Relaxed point defects in MgTe2Be2Se (P3m1)

Each is one defect in a periodic cell, named by the atoms that it adds and removes. Nearby atoms may have rearranged, and its site needn't be the most stable one. Unless it was free, the lattice is the bulk crystal's, which may come from another functional.

One interstitial H atom (Be28HMg14Se14Te28, charge +1), loosely relaxed in r2SCAN+rVV10:
85
Lattice="-8.0945 -7.0101 0 2.0236 -10.5151 0 -2.0236 -3.505 19.9978" pbc="T T T"
Mg -4.063 -14.011 0.006
Mg -6.09 -10.502 -0.001
Mg 2.007 -10.5 0.004
Mg -4.064 -6.999 -0.001
Mg -0.017 -7.003 0.005
Mg -2.042 -3.493 0.002
Te -6.066 -17.529 2.799
Te -4.04 -14.024 2.8
Te -6.066 -10.519 2.792
Te -2.019 -10.52 2.79
Te -4.041 -7.013 2.791
Te 0.01 -7.015 2.8
Te -2.018 -3.508 2.793
Be -6.052 -15.199 3.584
Be -4.034 -11.689 3.588
Be 0.01 -11.691 3.59
Be -6.055 -8.188 3.583
Be -2.01 -8.188 3.581
Be -4.03 -4.683 3.584
Be 0.014 -4.679 3.586
Te -4.044 -11.685 6.039
Te -0.002 -11.688 6.039
Te -6.067 -8.198 6.039
Te -2.02 -8.183 6.03
Te -4.028 -4.674 6.038
Te 0.001 -4.67 6.035
Te -6.077 -15.186 6.054
Be -6.031 -5.866 6.742
Be -2.018 -12.852 6.834
Be -6.065 -12.838 6.83
Be -8.098 -9.351 6.835
Be -4.024 -9.354 6.818
Be -0.006 -9.363 6.83
Be -2.003 -5.86 6.815
Te -4.369 -16.174 9.18
Te -2.04 -12.854 9.279
Te -6.119 -12.788 9.275
Te -4.063 -9.378 9.273
Te -8.129 -9.328 9.279
Te -0.075 -9.325 9.275
Te -1.996 -5.813 9.271
Be -6.222 -17.546 10.116
Be -8.086 -14.011 10.106
Be -4.101 -13.877 10.114
Be -6.113 -10.475 10.115
Be -2.043 -10.54 10.109
H -5.123 -6.349 10.149
Be -2.038 -3.489 10.111
Be -3.664 -7.228 10.227
Te -6.092 -17.509 12.529
Te -8.109 -14.008 12.532
Te -4.072 -14.007 12.527
Te -6.095 -10.507 12.533
Te -2.042 -10.512 12.535
Te -2.036 -3.489 12.53
Te -4.048 -7.009 12.574
Be -2.026 -15.155 13.344
Be -6.099 -8.19 13.349
Be -6.088 -15.177 13.354
Be -8.111 -11.676 13.358
Be -4.061 -11.671 13.359
Be -0.014 -11.678 13.359
Be -1.996 -8.196 13.379
Se -6.096 -15.174 15.563
Se -2.051 -15.174 15.554
Se -8.12 -11.668 15.566
Se -4.074 -11.671 15.565
Se -0.022 -11.669 15.565
Se -6.093 -8.161 15.558
Se -2.042 -8.166 15.582
Mg -8.11 -16.347 16.518
Mg -4.073 -16.34 16.506
Mg -6.098 -12.838 16.508
Mg -2.047 -12.837 16.505
Mg -8.115 -9.332 16.507
Mg -4.072 -9.336 16.511
Mg -2.049 -5.82 16.51
Se -4.068 -16.347 19.05
Se -8.112 -16.347 19.061
Se -6.091 -12.84 19.052
Se -2.043 -12.842 19.051
Se -8.113 -9.334 19.052
Se -4.064 -9.335 19.056
Se -2.045 -5.826 19.054
Mg -4.066 -14.011 19.996

One interstitial H atom (Be28HMg14Se14Te28, charge -1), loosely relaxed in r2SCAN+rVV10:
85
Lattice="-8.0945 -7.0101 0 2.0236 -10.5151 0 -2.0236 -3.505 19.9978" pbc="T T T"
Mg -3.678 -14.228 0.038
Mg -4.061 -6.588 0.036
Mg -2.392 -3.727 0.041
H -4.046 -4.683 0.488
Te -6.076 -17.525 2.787
Te -4.056 -14.021 2.828
Te -6.077 -10.513 2.797
Te -2.034 -10.518 2.79
Te -4.056 -7.014 2.826
Te -0.01 -7.004 2.786
Te -2.027 -3.506 2.829
Be -6.073 -15.186 3.587
Be -4.052 -11.692 3.593
Be 0.006 -11.691 3.588
Be -6.066 -8.185 3.593
Be -2.03 -8.184 3.587
Be -4.046 -4.679 3.622
Be 0.003 -4.671 3.595
Te -6.079 -15.192 6.04
Te -4.051 -11.677 6.044
Te -0.01 -11.679 6.041
Te -6.083 -8.179 6.044
Te -2.025 -8.179 6.04
Te 0 -4.676 6.046
Te -4.057 -4.674 6.067
Be -4.048 -16.363 6.843
Be -6.063 -12.858 6.835
Be -2.022 -12.854 6.841
Be -8.096 -9.35 6.835
Be 0.003 -9.351 6.839
Be -4.046 -9.346 6.837
Be -2.021 -5.845 6.839
Te -4.052 -16.358 9.288
Te -6.074 -12.852 9.279
Te -2.026 -12.849 9.285
Te -0.005 -9.35 9.282
Te -8.098 -9.346 9.281
Te -4.051 -9.348 9.283
Te -2.026 -5.84 9.283
Be -6.067 -17.528 10.089
Be -8.09 -14.026 10.072
Be -4.042 -14.025 10.08
Be -6.069 -10.52 10.086
Be -2.022 -10.517 10.088
Be -4.04 -7.016 10.085
Be -2.016 -3.506 10.084
Te -6.074 -17.515 12.527
Te -8.096 -14.018 12.5
Te -4.045 -14.036 12.514
Te -6.078 -10.52 12.525
Te -2.042 -10.507 12.522
Te -4.042 -7.009 12.522
Te -2.016 -3.496 12.518
Be -6.077 -15.176 13.349
Be -8.095 -11.704 13.349
Be -4.049 -11.71 13.334
Be -0.009 -11.67 13.333
Be -6.065 -8.181 13.336
Be -2.001 -8.175 13.347
Be -4.021 -4.672 13.338
Se -1.986 -15.178 15.547
Se -4.059 -11.719 15.543
Se -0.025 -11.653 15.541
Se -6.072 -8.181 15.549
Se -6.095 -15.149 15.56
Se -8.118 -11.727 15.561
Se -1.975 -8.177 15.558
Mg -4.047 -16.324 16.425
Mg -8.125 -9.368 16.426
Mg -4.013 -9.362 16.425
Mg -2.022 -12.849 16.533
Mg -8.063 -16.361 16.604
Mg -6.08 -12.824 16.601
Mg -2.043 -5.867 16.605
Se -4.04 -16.162 18.917
Se -3.885 -9.451 18.918
Se -8.282 -9.44 18.919
Se -7.857 -16.394 19.141
Se -2.03 -12.848 19.074
Se -6.154 -12.621 19.137
Se -2.193 -6.026 19.141
Mg -8.099 -14.013 19.977
Mg -4.146 -13.89 19.981
Mg -1.86 -10.494 19.978
Mg -2.101 -3.656 19.982

One interstitial H atom (Be28HMg14Se14Te28, atomic moments summing to 0.6 μB), loosely relaxed in r2SCAN+rVV10:
85
Lattice="-8.0945 -7.0101 0 2.0236 -10.5151 0 -2.0236 -3.505 19.9978" pbc="T T T"
Mg -4.049 -14.018 0.024
Mg -6.083 -10.505 0.022
Mg -2.036 -10.508 0.015
Mg 2.008 -10.508 0.015
Mg -4.063 -7.003 0.019
Mg -2.037 -3.501 0.021
Te -6.115 -17.505 2.801
Te -4.086 -14 2.805
Te -6.107 -10.495 2.807
Te -2.065 -10.491 2.804
Te -4.096 -6.99 2.809
Te -0.062 -6.974 2.773
Te -2.07 -3.484 2.811
Be -6.132 -15.156 3.558
Be -4.077 -11.668 3.612
Be -0.035 -11.665 3.609
Be -6.108 -8.163 3.617
Be -2.062 -8.158 3.603
Be -4.082 -4.661 3.625
Be -0.034 -4.65 3.604
Te -6.159 -15.138 5.983
Te -2.066 -8.156 6.044
Te -0.044 -4.642 6.044
Te -4.078 -11.66 6.052
Te -0.046 -11.66 6.05
Te -6.112 -8.149 6.06
Te -4.092 -4.665 6.07
Be -4.146 -16.307 6.779
Be -6.104 -12.82 6.835
Be -8.13 -9.32 6.846
Be -0.044 -9.329 6.846
Be -2.051 -12.845 6.855
Be -4.071 -9.326 6.858
Be -2.04 -5.837 6.86
Te -4.46 -16.147 9.16
Te -2.024 -12.891 9.296
Te -6.08 -12.77 9.284
Te -4.042 -9.396 9.298
Te -8.129 -9.316 9.289
Te -0.099 -9.338 9.295
Te -1.905 -5.837 9.298
H -4.738 -6.45 9.615
Be -6.2 -17.529 10.099
Be -8.024 -14.017 10.098
Be -4.09 -13.939 10.092
Be -2.058 -10.569 10.099
Be -6.097 -10.46 10.101
Be -2.007 -3.521 10.1
Be -3.685 -7.18 10.197
Te -6.071 -17.528 12.53
Te -8.079 -14.026 12.538
Te -4.044 -14.033 12.525
Te -6.07 -10.516 12.534
Te -2.023 -10.532 12.541
Te -2.01 -3.509 12.533
Te -4.001 -7.033 12.572
Be -6.057 -15.198 13.349
Be -8.079 -11.694 13.349
Be -4.038 -11.7 13.346
Be -6.051 -8.188 13.33
Be -4.022 -4.685 13.333
Be 0.013 -11.694 13.352
Be -1.99 -8.202 13.385
Se -6.057 -15.196 15.574
Se -2.015 -15.194 15.561
Se -8.091 -11.69 15.574
Se -4.049 -11.688 15.57
Se 0.008 -11.69 15.577
Se -6.067 -8.178 15.558
Se -1.995 -8.196 15.604
Mg -8.065 -16.372 16.533
Mg -4.032 -16.362 16.507
Mg -6.068 -12.86 16.509
Mg -2.022 -12.856 16.499
Mg -8.083 -9.353 16.506
Mg -4.044 -9.348 16.497
Mg -2.02 -5.848 16.511
Se -8.1 -16.352 19.081
Se -4.057 -16.35 19.06
Se -6.085 -12.844 19.062
Se -2.039 -12.845 19.053
Se -8.111 -9.341 19.06
Se -4.072 -9.337 19.05
Se -2.038 -5.836 19.065
Mg -2.047 -10.505 19.994
